Relaxed structures: Pm-3m SrMg(110) on Pm-3m SrTl(110)

2 cells of SrMg(110) on 2 of SrTl(110), with [1-1-1] along [1-11]; the film is strained by −3.5% and −3.5% in the plane and +1.2% along its normal. The learned potential PET-MAD placed the film on the substrate, for up to three pairs of terminations. DFT then relaxed up to 6 Å on each side of the interface, with the rest of the substrate held and the rest of the film rigid, and the same atoms of each slab alone.

The interface (8 Mg, 18 Sr and 10 Tl atoms), relaxed in r2SCAN+rVV10:
36
Lattice="4.033 5.7036 0 -4.033 5.7036 0 0 0 38.4" pbc="T T F"
Sr -0.002 0.01 7.455
Sr -0.002 5.713 7.455
Tl -2.019 2.868 7.666
Tl 2.014 2.868 7.666
Tl -2.014 5.707 10.276
Tl 2.019 5.707 10.276
Sr -0.002 2.852 10.448
Sr -0.002 8.555 10.448
Sr 0 0 13.252
Tl -2.017 2.852 13.252
Tl 2.017 2.852 13.252
Sr 0 5.704 13.252
Sr -0.003 2.856 16.105
Tl -2.017 5.722 16.054
Tl 2.022 5.711 16.058
Sr 0.001 8.564 16.109
Sr -4.029 5.705 18.905
Sr 0.002 5.705 18.9
Tl -2.008 2.849 19.012
Tl 2.012 2.853 19.003
Sr 0 2.873 21.783
Sr -0.007 8.574 21.778
Mg -2.02 5.725 21.978
Mg 2.014 5.73 21.976
Mg -2.014 2.863 24.742
Mg 2.014 2.862 24.751
Sr -0.001 0.009 24.916
Sr -0.001 5.717 24.914
Sr -0.002 2.87 27.778
Sr -0.002 8.574 27.778
Mg -2.017 5.724 27.994
Mg 2.016 5.724 27.994
Mg -2.02 2.863 30.586
Mg 2.013 2.863 30.586
Sr -0.001 0.011 30.945
Sr -0.001 5.715 30.945

The strained slab of Pm-3m SrMg(110) alone (8 Mg and 8 Sr atoms), relaxed in r2SCAN+rVV10:
16
Lattice="4.033 5.7036 0 -4.033 5.7036 0 0 0 23.04" pbc="T T F"
Sr 0.001 1.97 6.676
Sr 0.001 8.381 6.989
Mg -1.557 5.163 7.438
Mg 1.559 5.163 7.438
Mg -1.665 2.832 9.76
Mg 1.667 2.833 9.762
Sr 0.001 11.166 10.15
Sr 0.001 5.939 10.382
Sr -0.002 2.87 13.097
Sr -0.002 8.574 13.097
Mg -2.017 5.724 13.313
Mg 2.016 5.724 13.313
Mg -2.02 2.863 15.905
Mg 2.013 2.863 15.905
Sr -0.001 0.011 16.265
Sr -0.001 5.715 16.265
